Relaxed point defects in LiSbO3 (R3c)

Each is one defect in a periodic cell, named by the atoms that it adds and removes. Nearby atoms may have rearranged, and its site needn't be the most stable one. Unless it was free, the lattice is the bulk crystal's, which may come from another functional.

O in place of one Sb atom (Li16O49Sb15, charge -2, atomic moments summing to 0.9 μB), loosely relaxed in r2SCAN:
80
Lattice="-5.1121 -8.8544 0 -10.2242 0 0 -5.1121 -2.9515 -9.0389" pbc="T T T"
O -13.4 -3.192 -8.086
O -10.955 -10.431 -7.975
O -16.031 -10.258 -8.035
O -13.784 -8.753 -8.032
O -8.666 -8.711 -7.995
O -11.106 -7.683 -8.049
O -16.224 -7.52 -8.02
O -13.403 -5.917 -7.968
O -8.291 -5.783 -8.029
O -11.121 -4.336 -7.985
O -6.117 -3.967 -7.994
O -8.597 -3.107 -7.985
Li -15.295 -5.761 -7.647
O -5.308 -2.889 -7.587
Li -17.931 -10.336 -7.538
Li -12.867 -10.331 -7.393
Li -10.209 -5.968 -7.45
Sb -15.349 -8.836 -6.782
Sb -12.723 -4.448 -6.76
Sb -10.209 -8.857 -6.729
Sb -7.746 -4.382 -6.718
O -14.345 -10.204 -5.785
O -9.21 -10.249 -5.8
O -17.025 -9.026 -5.793
O -14.647 -7.318 -5.775
O -9.542 -7.273 -5.793
O -11.764 -5.827 -5.769
O -6.678 -5.735 -5.8
O -14.457 -4.605 -5.821
O -11.89 -9.035 -5.744
O -9.392 -4.59 -5.73
O -12.069 -2.924 -5.692
O -7.034 -2.864 -5.718
Li -5.117 -2.96 -5.169
Li -12.802 -7.379 -5.142
Li -7.647 -7.366 -5.143
Li -10.226 -2.912 -5.097
Sb -17.868 -10.319 -4.506
Sb -15.319 -5.903 -4.54
Sb -10.243 -5.903 -4.486
Sb -7.707 -1.461 -4.473
O -8.432 -8.759 -3.63
O -6.136 -7.215 -3.574
O -13.604 -6.033 -3.605
O -8.671 -2.9 -3.568
O -13.472 -8.792 -3.502
O -11.237 -7.273 -3.507
O -8.556 -6.086 -3.523
O -10.921 -4.373 -3.477
O -5.784 -4.346 -3.526
O -3.563 -2.829 -3.51
O -11.108 -1.663 -3.513
O -5.997 -1.654 -3.508
Li -10.254 -8.85 -2.881
Li -7.659 -4.453 -2.908
Li -12.783 -4.401 -2.915
Sb -7.675 -7.412 -2.276
Sb -5.116 -2.944 -2.253
Sb -12.824 -7.351 -2.246
Sb -10.211 -2.943 -2.235
Li -15.327 -8.875 -2.122
O -11.758 -8.748 -1.279
O -6.787 -8.69 -1.315
O -14.369 -7.488 -1.267
O -9.403 -7.534 -1.282
O -12.055 -5.791 -1.261
O -6.994 -5.819 -1.276
O -9.23 -4.389 -1.273
O -4.4 -1.41 -1.255
O -4.152 -4.316 -1.223
O -11.927 -3.124 -1.231
O -6.785 -3.1 -1.228
O -9.582 -1.563 -1.202
Li -5.139 -6.098 -0.665
Li -2.416 -1.363 -0.688
Li -10.225 -5.917 -0.644
Li -7.877 -1.314 -0.644
Sb -10.228 -8.851 -0.032
Sb -7.677 -4.445 -0.036
Sb -2.561 -4.421 -0.024

O in place of one Sb atom (Li16O49Sb15, charge -4, atomic moments summing to 0.9 μB), loosely relaxed in r2SCAN:
80
Lattice="-5.1121 -8.8544 0 -10.2242 0 0 -5.1121 -2.9515 -9.0389" pbc="T T T"
Li -15.32 -5.632 -8.448
O -19.359 -11.275 -8.245
O -13.118 -3.278 -8.223
O -16.024 -10.246 -8.044
O -13.779 -8.741 -8.027
O -8.661 -8.656 -7.971
O -16.223 -7.526 -8.049
O -11.129 -7.452 -7.994
O -8.387 -5.854 -8.028
O -8.648 -3.141 -7.968
O -11.031 -10.107 -7.921
O -13.457 -5.936 -7.946
O -11.102 -4.404 -7.949
O -6.18 -4.23 -7.913
Li -12.817 -10.386 -7.557
Li -17.905 -10.247 -7.433
Li -10.157 -5.938 -7.382
Sb -15.34 -8.812 -6.785
Sb -10.286 -8.826 -6.771
Sb -7.668 -4.447 -6.781
Li -5.299 -2.902 -6.775
Sb -12.714 -4.54 -6.74
O -14.338 -10.18 -5.784
O -9.241 -10.231 -5.799
O -17.028 -9.069 -5.813
O -9.542 -7.299 -5.756
O -14.435 -4.542 -5.791
O -7.026 -2.859 -5.761
O -14.654 -7.326 -5.725
O -11.781 -5.855 -5.691
O -6.789 -5.797 -5.664
O -9.351 -4.621 -5.732
O -12.103 -2.947 -5.749
O -11.879 -8.929 -5.62
Li -10.219 -2.908 -5.17
Li -12.834 -7.382 -5.063
Li -7.658 -7.44 -5.115
Sb -5.151 -5.871 -4.569
Sb -12.762 -10.318 -4.522
Sb -10.207 -5.92 -4.472
Sb -2.599 -1.512 -4.534
O -8.414 -8.775 -3.622
O -13.668 -6.068 -3.567
O -8.66 -2.864 -3.556
O -11.134 -1.727 -3.589
O -13.443 -8.828 -3.481
O -11.236 -7.244 -3.46
O -6.139 -7.208 -3.545
O -10.91 -4.386 -3.476
O -5.824 -4.392 -3.466
O -8.573 -6.1 -3.448
O -3.495 -2.851 -3.419
O -6.02 -1.621 -3.432
Li -10.249 -8.831 -2.867
Li -12.776 -4.459 -2.89
Li -7.68 -4.461 -2.887
Sb -7.635 -7.45 -2.265
Sb -12.859 -7.395 -2.265
Sb -5.121 -2.963 -2.298
Sb -10.222 -2.901 -2.288
O -6.889 -8.786 -1.26
O -11.771 -8.742 -1.282
O -9.396 -7.569 -1.272
O -12.122 -5.831 -1.264
O -9.242 -4.358 -1.263
O -6.809 -3.119 -1.262
O -14.452 -7.52 -1.25
O -6.998 -5.84 -1.247
O -4.166 -4.336 -1.244
O -11.9 -3.146 -1.212
O -4.444 -1.441 -1.237
O -9.578 -1.662 -1.066
Li -7.765 -1.439 -0.849
Li -10.245 -5.931 -0.684
Li -2.489 -1.438 -0.56
Li -5.194 -6.119 -0.515
Li -15.545 -8.949 -0.437
Sb -7.66 -4.442 -0.023
Sb -2.594 -4.425 -0.016
Sb -5.137 -0.024 -0.006

Li in place of one O atom (Li17O47Sb16, charge +1), loosely relaxed in r2SCAN:
80
Lattice="-5.1121 -8.8544 0 -10.2242 0 0 -5.1121 -2.9515 -9.0389" pbc="T T T"
Sb -15.353 -11.785 -9.029
Sb -17.884 -7.384 -9.03
Sb -12.808 -7.405 -9.021
O -11.091 -7.636 -8.058
O -16.034 -10.266 -8.002
O -13.807 -8.753 -8.01
O -8.681 -8.795 -8.039
O -16.235 -7.561 -8.006
O -13.454 -5.877 -7.979
O -8.381 -5.867 -8.01
O -11.205 -4.317 -8.024
O -6.106 -4.308 -7.952
O -8.548 -3.125 -8.025
O -13.715 -3.182 -7.941
Li -15.342 -5.923 -7.46
Li -17.891 -10.383 -7.449
Li -10.24 -5.909 -7.427
Li -12.936 -10.332 -7.311
Sb -15.367 -8.851 -6.756
Sb -12.751 -4.444 -6.768
Sb -7.687 -4.446 -6.779
Sb -10.18 -8.795 -6.731
Li -5.024 -3.133 -6.693
O -9.308 -10.301 -5.774
O -14.332 -10.22 -5.773
O -11.902 -9.071 -5.833
O -17.058 -9.042 -5.772
O -14.679 -7.301 -5.762
O -9.512 -7.273 -5.76
O -11.759 -5.808 -5.776
O -6.916 -2.866 -5.793
O -6.691 -5.769 -5.728
O -9.344 -4.568 -5.743
O -14.457 -4.546 -5.714
O -12.108 -2.89 -5.737
Li -12.798 -7.38 -5.169
Li -7.646 -7.37 -5.141
Li -10.24 -2.924 -5.129
Li -5.129 -2.948 -4.704
Sb -10.224 -5.862 -4.495
Sb -5.121 -5.894 -4.501
Sb -7.667 -1.481 -4.506
Sb -2.564 -1.481 -4.501
O -13.437 -8.766 -3.554
O -8.414 -8.764 -3.577
O -13.629 -6.057 -3.557
O -11.198 -7.267 -3.525
O -6.137 -7.252 -3.518
O -8.556 -6.044 -3.486
O -10.915 -4.336 -3.484
O -8.662 -2.819 -3.485
O -3.58 -2.807 -3.46
O -6.006 -1.665 -3.467
O -11.098 -1.647 -3.522
O -5.789 -4.356 -3.443
Li -10.239 -8.858 -2.881
Li -15.329 -8.828 -2.939
Li -12.789 -4.398 -2.894
Li -7.685 -4.397 -2.897
Sb -12.761 -7.356 -2.287
Sb -7.716 -7.384 -2.283
Sb -10.234 -2.907 -2.227
Sb -5.128 -2.937 -2.163
O -6.759 -8.803 -1.371
O -14.466 -7.492 -1.373
O -9.385 -7.547 -1.259
O -11.82 -8.723 -1.226
O -6.999 -5.915 -1.167
O -12.094 -5.822 -1.247
O -9.237 -4.291 -1.237
O -4.103 -4.305 -1.231
O -11.904 -3.113 -1.22
O -6.806 -3.136 -1.196
O -4.437 -1.385 -1.226
O -9.592 -1.335 -1.224
Li -5.089 -5.841 -0.78
Li -10.233 -5.889 -0.647
Li -2.571 -1.477 -0.634
Li -7.736 -1.443 -0.605
Sb -5.217 -8.692 -0.064

Li in place of one O atom (Li17O47Sb16, charge +3), loosely relaxed in r2SCAN:
80
Lattice="-5.1121 -8.8544 0 -10.2242 0 0 -5.1121 -2.9515 -9.0389" pbc="T T T"
Sb -15.359 -11.762 -9.018
Sb -12.821 -7.417 -9.01
Sb -7.662 -7.372 -9.024
O -11.282 -4.29 -8.053
O -16.048 -10.252 -7.99
O -8.744 -8.778 -8.012
O -13.828 -8.734 -7.991
O -16.259 -7.554 -7.983
O -11.097 -7.636 -8.016
O -13.491 -5.84 -8.005
O -8.349 -5.81 -8.034
O -6.044 -4.145 -7.965
O -13.835 -3.093 -7.976
O -8.568 -3.105 -8
Li -17.917 -10.346 -7.46
Li -10.246 -5.842 -7.462
Li -15.38 -5.918 -7.42
Li -12.992 -10.297 -7.288
Sb -12.769 -4.459 -6.756
Sb -7.72 -4.408 -6.762
Sb -15.383 -8.836 -6.747
Li -5.046 -3.089 -6.688
Sb -10.152 -8.659 -6.62
O -11.892 -9.08 -5.856
O -9.345 -10.252 -5.783
O -11.762 -5.822 -5.782
O -6.661 -5.729 -5.783
O -9.383 -4.56 -5.757
O -12.151 -2.863 -5.794
O -6.909 -2.85 -5.808
O -14.336 -10.184 -5.748
O -17.055 -9.027 -5.728
O -14.695 -7.289 -5.736
O -9.421 -7.194 -5.706
O -14.454 -4.523 -5.715
Li -12.808 -7.382 -5.157
Li -10.25 -2.905 -5.211
Li -7.591 -7.329 -5.094
Li -5.142 -2.938 -4.701
Sb -10.225 -5.856 -4.475
Sb -5.126 -5.872 -4.496
Sb -7.668 -1.494 -4.495
Sb -2.576 -1.483 -4.493
O -8.679 -2.897 -3.572
O -13.438 -8.77 -3.538
O -8.376 -8.79 -3.5
O -11.206 -7.272 -3.525
O -6.145 -7.234 -3.505
O -13.674 -6.083 -3.496
O -8.548 -6.035 -3.464
O -11.004 -4.372 -3.506
O -3.587 -2.809 -3.468
O -11.115 -1.68 -3.501
O -5.787 -4.349 -3.449
O -6.021 -1.663 -3.448
Li -15.344 -8.84 -3.337
Li -10.228 -8.852 -2.859
Li -12.853 -4.426 -2.892
Li -7.661 -4.396 -2.892
Sb -12.764 -7.365 -2.271
Sb -10.234 -3.033 -2.303
Sb -7.696 -7.367 -2.247
Sb -5.121 -2.939 -2.163
O -9.364 -1.539 -1.368
O -9.226 -4.361 -1.263
O -6.712 -8.771 -1.218
O -11.831 -8.717 -1.213
O -9.368 -7.554 -1.244
O -14.493 -7.541 -1.239
O -12.118 -5.836 -1.221
O -4.083 -4.297 -1.231
O -6.79 -3.196 -1.201
O -11.837 -3.09 -1.173
O -4.468 -1.386 -1.2
O -6.97 -5.952 -1.096
Li -5.078 -5.833 -0.733
Li -7.54 -1.544 -0.656
Li -10.24 -5.908 -0.629
Li -2.623 -1.489 -0.642
Sb -10.146 -0.213 -0.301

Li in place of one O atom (Li17O47Sb16, charge -1), loosely relaxed in r2SCAN:
80
Lattice="-5.1121 -8.8544 0 -10.2242 0 0 -5.1121 -2.9515 -9.0389" pbc="T T T"
Sb -15.348 -11.782 -9.028
Sb -17.86 -7.387 -9.03
Sb -12.797 -7.369 -9.03
O -8.583 -8.735 -8.07
O -11.119 -7.456 -8.129
O -16.03 -10.254 -8.017
O -13.775 -8.744 -7.998
O -16.173 -7.547 -8.025
O -13.479 -5.836 -8.004
O -8.364 -5.845 -8.029
O -11.177 -4.326 -8.027
O -8.537 -3.108 -8.026
O -6.111 -4.38 -7.926
O -13.66 -3.166 -7.929
Li -17.908 -10.327 -7.442
Li -15.323 -5.924 -7.443
Li -10.208 -5.938 -7.416
Li -12.913 -10.328 -7.277
Sb -15.349 -8.85 -6.76
Sb -10.316 -8.924 -6.82
Sb -12.738 -4.426 -6.774
Sb -7.673 -4.445 -6.776
Li -4.98 -3.077 -6.709
O -14.365 -10.236 -5.764
O -17.017 -9.054 -5.766
O -14.679 -7.291 -5.76
O -9.591 -7.328 -5.795
O -11.79 -5.802 -5.772
O -9.339 -4.592 -5.761
O -6.922 -2.842 -5.798
O -9.22 -10.371 -5.684
O -6.721 -5.788 -5.694
O -14.466 -4.542 -5.721
O -12.033 -2.942 -5.703
O -12.031 -8.967 -5.642
Li -7.715 -7.43 -5.215
Li -12.83 -7.327 -5.138
Li -10.208 -2.96 -5.117
Li -5.1 -2.922 -4.703
Sb -12.798 -10.297 -4.48
Sb -10.229 -5.916 -4.533
Sb -5.129 -5.889 -4.503
Sb -12.783 -1.512 -4.502
O -8.402 -8.758 -3.595
O -13.629 -6.055 -3.575
O -11.216 -7.273 -3.506
O -6.119 -7.247 -3.508
O -8.568 -6.048 -3.491
O -10.891 -4.365 -3.502
O -5.797 -4.357 -3.454
O -8.668 -2.839 -3.517
O -11.092 -1.664 -3.521
O -6.004 -1.672 -3.459
O -13.504 -8.806 -3.43
O -3.556 -2.834 -3.402
Li -10.233 -8.864 -2.928
Li -15.368 -8.838 -2.922
Li -12.771 -4.422 -2.882
Li -7.682 -4.399 -2.905
Sb -7.716 -7.385 -2.3
Sb -12.774 -7.347 -2.27
Sb -10.227 -2.93 -2.246
Sb -5.13 -2.942 -2.162
O -6.798 -8.846 -1.444
O -14.458 -7.435 -1.362
O -9.384 -7.543 -1.257
O -12.048 -5.788 -1.31
O -6.858 -3.107 -1.279
O -11.819 -8.715 -1.209
O -7 -5.918 -1.174
O -9.232 -4.307 -1.246
O -4.105 -4.299 -1.233
O -11.893 -3.118 -1.23
O -9.599 -1.368 -1.233
O -4.439 -1.38 -1.224
Li -5.075 -5.811 -0.683
Li -10.224 -5.894 -0.648
Li -2.585 -1.5 -0.629
Li -7.757 -1.419 -0.597
Sb -5.257 -8.709 -0.094

Li in place of one O atom (Li17O47Sb16, charge +2, atomic moments summing to 0.7 μB), loosely relaxed in r2SCAN:
80
Lattice="-5.1121 -8.8544 0 -10.2242 0 0 -5.1121 -2.9515 -9.0389" pbc="T T T"
Sb -15.357 -11.773 -9.024
Sb -17.887 -7.38 -9.027
Sb -12.816 -7.415 -9.014
O -16.041 -10.261 -7.994
O -8.714 -8.793 -8.021
O -13.818 -8.747 -7.999
O -11.09 -7.655 -8.041
O -16.249 -7.557 -7.991
O -13.466 -5.871 -7.982
O -8.37 -5.844 -8.019
O -11.242 -4.305 -8.041
O -6.082 -4.25 -7.955
O -13.759 -3.155 -7.955
O -8.555 -3.117 -8.017
Li -17.903 -10.372 -7.457
Li -15.356 -5.92 -7.432
Li -10.246 -5.877 -7.442
Li -12.961 -10.317 -7.304
Sb -15.376 -8.844 -6.752
Sb -12.758 -4.45 -6.763
Sb -7.702 -4.429 -6.773
Sb -10.156 -8.715 -6.661
Li -5.041 -3.12 -6.697
O -9.33 -10.279 -5.783
O -14.333 -10.201 -5.758
O -11.891 -9.076 -5.846
O -11.755 -5.813 -5.781
O -6.676 -5.751 -5.752
O -12.128 -2.878 -5.762
O -6.913 -2.856 -5.804
O -17.059 -9.034 -5.75
O -14.688 -7.3 -5.743
O -9.461 -7.219 -5.735
O -9.359 -4.554 -5.746
O -14.457 -4.538 -5.719
Li -12.802 -7.377 -5.174
Li -10.248 -2.911 -5.164
Li -7.616 -7.347 -5.113
Li -5.138 -2.926 -4.705
Sb -5.123 -5.88 -4.496
Sb -10.222 -5.85 -4.483
Sb -7.667 -1.488 -4.499
Sb -2.568 -1.482 -4.497
O -8.402 -8.771 -3.552
O -13.433 -8.767 -3.547
O -11.199 -7.266 -3.528
O -6.143 -7.24 -3.511
O -13.647 -6.063 -3.531
O -8.551 -6.036 -3.474
O -10.956 -4.347 -3.493
O -8.667 -2.851 -3.516
O -3.584 -2.806 -3.464
O -11.104 -1.663 -3.516
O -6.012 -1.664 -3.458
O -5.791 -4.35 -3.446
Li -15.336 -8.832 -3.154
Li -10.234 -8.856 -2.869
Li -12.821 -4.41 -2.893
Li -7.674 -4.396 -2.886
Sb -12.76 -7.356 -2.28
Sb -7.71 -7.376 -2.267
Sb -10.234 -2.965 -2.26
Sb -5.125 -2.94 -2.162
O -6.748 -8.808 -1.33
O -14.473 -7.503 -1.322
O -9.379 -7.549 -1.254
O -9.493 -1.43 -1.276
O -11.824 -8.719 -1.221
O -12.1 -5.827 -1.234
O -9.232 -4.324 -1.248
O -4.097 -4.303 -1.228
O -6.798 -3.165 -1.193
O -11.878 -3.104 -1.2
O -4.452 -1.385 -1.216
O -6.986 -5.936 -1.132
Li -5.086 -5.837 -0.741
Li -10.235 -5.9 -0.639
Li -7.645 -1.494 -0.629
Li -2.607 -1.492 -0.642
Sb -15.353 -8.871 -0.182

Li in place of one Sb atom (Li17O48Sb15, charge -4), loosely relaxed in r2SCAN:
80
Lattice="-5.1121 -8.8544 0 -10.2242 0 0 -5.1121 -2.9515 -9.0389" pbc="T T T"
Li -5.115 -2.953 -8.872
O -16.039 -10.269 -8.026
O -10.906 -10.157 -7.994
O -13.763 -8.756 -8.027
O -8.627 -8.702 -7.99
O -16.208 -7.545 -8.03
O -11.124 -7.469 -7.977
O -13.449 -5.891 -7.986
O -8.42 -5.903 -7.975
O -6.2 -4.361 -7.993
O -11.132 -4.342 -7.979
O -13.574 -3.192 -7.998
O -8.601 -3.122 -7.988
Li -18.002 -10.376 -7.565
Li -12.695 -10.401 -7.554
Li -15.324 -5.794 -7.558
Li -10.226 -5.902 -7.364
Sb -15.337 -8.854 -6.787
Sb -10.259 -8.872 -6.798
Sb -12.78 -4.39 -6.798
Sb -7.637 -4.447 -6.798
O -14.364 -10.211 -5.761
O -9.206 -10.208 -5.754
O -16.996 -9.013 -5.758
O -14.648 -7.33 -5.762
O -14.463 -4.628 -5.75
O -7.006 -2.863 -5.754
O -11.891 -8.973 -5.669
O -9.57 -7.325 -5.748
O -11.786 -5.756 -5.748
O -6.729 -5.808 -5.671
O -9.317 -4.62 -5.747
O -12.054 -2.918 -5.674
Li -5.113 -2.95 -5.292
Li -7.691 -7.405 -5.12
Li -12.794 -7.343 -5.124
Li -10.189 -2.956 -5.121
Sb -17.879 -10.325 -4.516
Sb -12.791 -10.318 -4.515
Sb -15.34 -5.916 -4.515
Sb -10.225 -5.902 -4.507
O -8.388 -8.767 -3.563
O -13.621 -6.064 -3.567
O -8.664 -2.879 -3.564
O -13.463 -8.808 -3.493
O -6.09 -7.254 -3.492
O -11.228 -7.244 -3.479
O -8.561 -6.103 -3.481
O -10.884 -4.365 -3.48
O -5.799 -4.361 -3.495
O -3.552 -2.841 -3.495
O -5.988 -1.656 -3.497
O -11.121 -1.648 -3.493
Li -10.248 -8.842 -2.894
Li -7.671 -4.454 -2.895
Li -12.758 -4.414 -2.893
Li -15.335 -8.852 -2.38
Sb -12.814 -7.371 -2.231
Sb -7.656 -7.409 -2.23
Sb -5.113 -2.951 -2.248
Sb -10.204 -2.924 -2.229
O -11.744 -8.757 -1.269
O -6.712 -8.665 -1.253
O -14.373 -7.56 -1.257
O -12.069 -5.805 -1.253
O -6.991 -5.788 -1.268
O -9.22 -4.35 -1.251
O -11.938 -3.154 -1.266
O -9.586 -1.476 -1.256
O -9.381 -7.544 -1.247
O -4.156 -4.344 -1.244
O -6.798 -3.079 -1.242
O -4.384 -1.422 -1.245
Li -5.156 -6.194 -0.559
Li -10.225 -5.9 -0.64
Li -2.283 -1.367 -0.562
Li -7.895 -1.293 -0.564
Sb -7.647 -4.413 -0.002
Sb -2.579 -4.414 -0.003
Sb -5.112 -0.025 -0.002

Li in place of one Sb atom (Li17O48Sb15, charge -3, atomic moments summing to 0.8 μB), loosely relaxed in r2SCAN:
80
Lattice="-5.1121 -8.8544 0 -10.2242 0 0 -5.1121 -2.9515 -9.0389" pbc="T T T"
Li -5.092 -2.969 -8.955
O -16.035 -10.266 -8.022
O -10.898 -10.213 -7.981
O -13.764 -8.753 -8.022
O -8.641 -8.708 -7.991
O -16.21 -7.538 -8.022
O -11.118 -7.527 -7.994
O -13.447 -5.883 -7.987
O -8.397 -5.886 -7.986
O -11.154 -4.341 -7.993
O -6.197 -4.325 -7.986
O -13.595 -3.179 -7.99
O -8.599 -3.128 -7.988
Li -17.973 -10.363 -7.551
Li -12.731 -10.392 -7.523
Li -15.325 -5.804 -7.535
Li -10.229 -5.914 -7.386
Sb -15.34 -8.852 -6.78
Sb -10.238 -8.865 -6.763
Sb -12.779 -4.394 -6.787
Sb -7.654 -4.439 -6.775
O -14.36 -10.21 -5.76
O -9.211 -10.22 -5.753
O -17.005 -9.016 -5.758
O -14.65 -7.323 -5.762
O -11.783 -5.767 -5.755
O -11.891 -8.983 -5.682
O -9.561 -7.312 -5.747
O -6.72 -5.802 -5.684
O -14.462 -4.622 -5.749
O -9.333 -4.617 -5.747
O -12.06 -2.911 -5.681
O -7.002 -2.864 -5.749
Li -5.114 -2.955 -5.241
Li -7.683 -7.398 -5.129
Li -12.795 -7.348 -5.139
Li -10.196 -2.949 -5.134
Sb -17.879 -10.324 -4.509
Sb -12.794 -10.321 -4.507
Sb -10.228 -5.897 -4.499
Sb -5.115 -5.914 -4.51
O -8.389 -8.766 -3.559
O -13.619 -6.067 -3.563
O -8.669 -2.879 -3.56
O -13.466 -8.809 -3.49
O -11.222 -7.251 -3.481
O -6.09 -7.256 -3.488
O -8.558 -6.093 -3.482
O -10.896 -4.36 -3.48
O -5.797 -4.363 -3.491
O -3.551 -2.837 -3.493
O -5.992 -1.658 -3.495
O -11.122 -1.639 -3.485
Li -10.242 -8.853 -2.893
Li -12.774 -4.415 -2.894
Li -7.667 -4.44 -2.895
Li -15.327 -8.842 -2.444
Sb -12.804 -7.374 -2.235
Sb -7.663 -7.403 -2.236
Sb -5.113 -2.95 -2.247
Sb -10.207 -2.925 -2.234
O -11.756 -8.753 -1.257
O -6.712 -8.677 -1.263
O -14.381 -7.556 -1.272
O -12.07 -5.807 -1.251
O -9.571 -1.474 -1.263
O -9.377 -7.542 -1.243
O -6.988 -5.807 -1.248
O -9.226 -4.344 -1.25
O -4.146 -4.339 -1.243
O -11.924 -3.141 -1.247
O -6.796 -3.092 -1.238
O -4.394 -1.417 -1.244
Li -5.132 -6.154 -0.582
Li -10.226 -5.9 -0.634
Li -2.33 -1.376 -0.572
Li -7.857 -1.32 -0.573
Sb -7.661 -4.416 -0.005
Sb -2.572 -4.42 -0.003
Sb -5.116 -0.017 -0.001

Sb in place of one O atom (Li16O47Sb17, charge +1), loosely relaxed in r2SCAN:
80
Lattice="-5.1121 -8.8544 0 -10.2242 0 0 -5.1121 -2.9515 -9.0389" pbc="T T T"
Sb -17.84 -7.378 -9.029
Sb -15.136 -2.899 -8.859
Sb -12.52 -10.355 -8.342
O -8.566 -8.719 -8.064
O -11.085 -7.413 -8.103
O -15.916 -10.349 -7.972
O -13.749 -8.612 -8.013
O -16.134 -7.567 -8.039
O -8.337 -5.865 -7.98
O -13.435 -5.745 -8.03
O -6.128 -4.445 -8.017
O -8.646 -3.197 -7.992
O -13.339 -3.118 -8.031
O -11.052 -4.288 -7.949
Li -17.833 -10.245 -7.398
Li -15.267 -5.919 -7.419
Li -10.161 -5.937 -7.413
Sb -10.239 -8.891 -6.78
Sb -15.315 -8.826 -6.748
Sb -7.576 -4.512 -6.735
Sb -12.694 -4.41 -6.732
Li -10.141 -2.958 -6.698
O -14.384 -10.258 -5.755
O -16.956 -9.043 -5.761
O -14.605 -7.288 -5.773
O -9.535 -7.288 -5.763
O -11.733 -5.786 -5.757
O -14.42 -4.568 -5.779
O -6.955 -2.885 -5.797
O -9.077 -10.271 -5.741
O -6.656 -5.849 -5.675
O -9.28 -4.516 -5.712
O -11.88 -2.94 -5.68
O -11.911 -8.914 -5.565
Li -7.678 -7.448 -5.302
Li -12.781 -7.316 -5.16
Li -5.069 -2.902 -5.176
Li -10.167 -2.924 -4.692
Sb -12.763 -10.291 -4.536
Sb -15.271 -5.892 -4.513
Sb -10.184 -5.874 -4.516
Sb -12.705 -1.506 -4.5
O -8.349 -8.762 -3.573
O -13.559 -6.028 -3.578
O -5.938 -1.729 -3.582
O -13.445 -8.781 -3.468
O -6 -7.268 -3.466
O -8.501 -5.999 -3.479
O -10.818 -4.325 -3.458
O -3.466 -2.875 -3.491
O -8.649 -2.763 -3.474
O -11.103 -7.21 -3.431
O -5.767 -4.423 -3.444
O -11.076 -1.601 -3.403
Li -10.248 -8.904 -3.307
Li -7.655 -4.315 -3.017
Li -12.693 -4.412 -2.865
Li -15.229 -8.814 -2.76
Sb -7.64 -7.368 -2.405
Sb -12.742 -7.322 -2.299
Sb -5.042 -2.951 -2.299
Sb -10.179 -2.901 -2.163
O -11.766 -8.758 -1.347
O -14.374 -7.496 -1.298
O -12.012 -5.809 -1.273
O -4.055 -4.274 -1.261
O -6.753 -3.044 -1.329
O -4.349 -1.386 -1.317
O -6.853 -8.617 -1.15
O -9.139 -4.279 -1.242
O -11.856 -3.125 -1.219
O -9.524 -1.346 -1.186
O -9.157 -7.457 -1.025
O -6.971 -5.962 -1.036
Li -4.969 -5.829 -0.739
Li -7.674 -1.414 -0.692
Li -10.188 -5.813 -0.646
Li -2.478 -1.511 -0.638
Sb -10.271 -8.891 -0.164
Sb -7.588 -4.251 -0.025

Sb in place of one O atom (Li16O47Sb17, charge +3), loosely relaxed in r2SCAN:
80
Lattice="-5.1121 -8.8544 0 -10.2242 0 0 -5.1121 -2.9515 -9.0389" pbc="T T T"
Sb -17.867 -7.381 -9.036
Sb -20.262 -11.698 -8.879
Sb -12.634 -10.375 -8.321
O -8.673 -8.785 -8.054
O -15.922 -10.358 -7.962
O -13.794 -8.614 -8.022
O -16.2 -7.575 -8.017
O -11.053 -7.629 -8.029
O -8.347 -5.88 -7.977
O -13.393 -5.804 -7.996
O -6.136 -4.349 -8.038
O -13.376 -3.152 -8.037
O -8.675 -3.217 -7.988
O -11.069 -4.292 -7.937
Li -17.822 -10.302 -7.424
Li -15.278 -5.893 -7.436
Li -10.189 -5.928 -7.431
Sb -15.345 -8.819 -6.739
Sb -10.088 -8.739 -6.674
Sb -7.583 -4.516 -6.738
Sb -12.703 -4.425 -6.722
Li -10.153 -2.962 -6.688
O -14.354 -10.243 -5.781
O -9.16 -10.23 -5.8
O -17.014 -9.036 -5.772
O -11.795 -9.026 -5.792
O -14.608 -7.3 -5.768
O -11.693 -5.795 -5.762
O -14.42 -4.573 -5.784
O -6.954 -2.895 -5.807
O -9.432 -7.21 -5.73
O -6.621 -5.831 -5.707
O -9.271 -4.496 -5.69
O -11.933 -2.902 -5.689
Li -12.745 -7.377 -5.213
Li -7.587 -7.384 -5.172
Li -5.078 -2.922 -5.189
Li -10.176 -2.88 -4.679
Sb -12.735 -10.327 -4.567
Sb -15.258 -5.886 -4.514
Sb -10.174 -5.82 -4.475
Sb -12.717 -1.48 -4.496
O -8.363 -8.759 -3.553
O -13.358 -8.733 -3.618
O -13.551 -6.01 -3.573
O -5.937 -1.713 -3.589
O -6.019 -7.279 -3.497
O -8.489 -6.008 -3.46
O -3.497 -2.847 -3.538
O -8.642 -2.733 -3.451
O -11.081 -7.211 -3.45
O -5.769 -4.42 -3.439
O -10.829 -4.296 -3.438
O -11.084 -1.585 -3.408
Li -10.248 -8.916 -3.125
Li -7.668 -4.32 -3.014
Li -15.176 -8.821 -2.852
Li -12.702 -4.372 -2.884
Sb -7.617 -7.371 -2.378
Sb -12.73 -7.319 -2.329
Sb -5.05 -2.952 -2.301
Sb -10.182 -2.875 -2.142
O -11.768 -8.765 -1.376
O -14.383 -7.537 -1.354
O -4.062 -4.281 -1.258
O -4.362 -1.375 -1.333
O -12.049 -5.845 -1.214
O -9.139 -4.26 -1.233
O -11.868 -3.129 -1.216
O -6.699 -3.065 -1.234
O -9.531 -1.314 -1.174
O -6.814 -8.609 -1.096
O -9.135 -7.479 -0.993
O -6.974 -5.956 -1.038
Li -4.986 -5.861 -0.813
Li -10.195 -5.807 -0.655
Li -2.482 -1.504 -0.654
Li -7.689 -1.433 -0.67
Sb -5.191 -0.051 -0.155
Sb -7.589 -4.302 -0.011
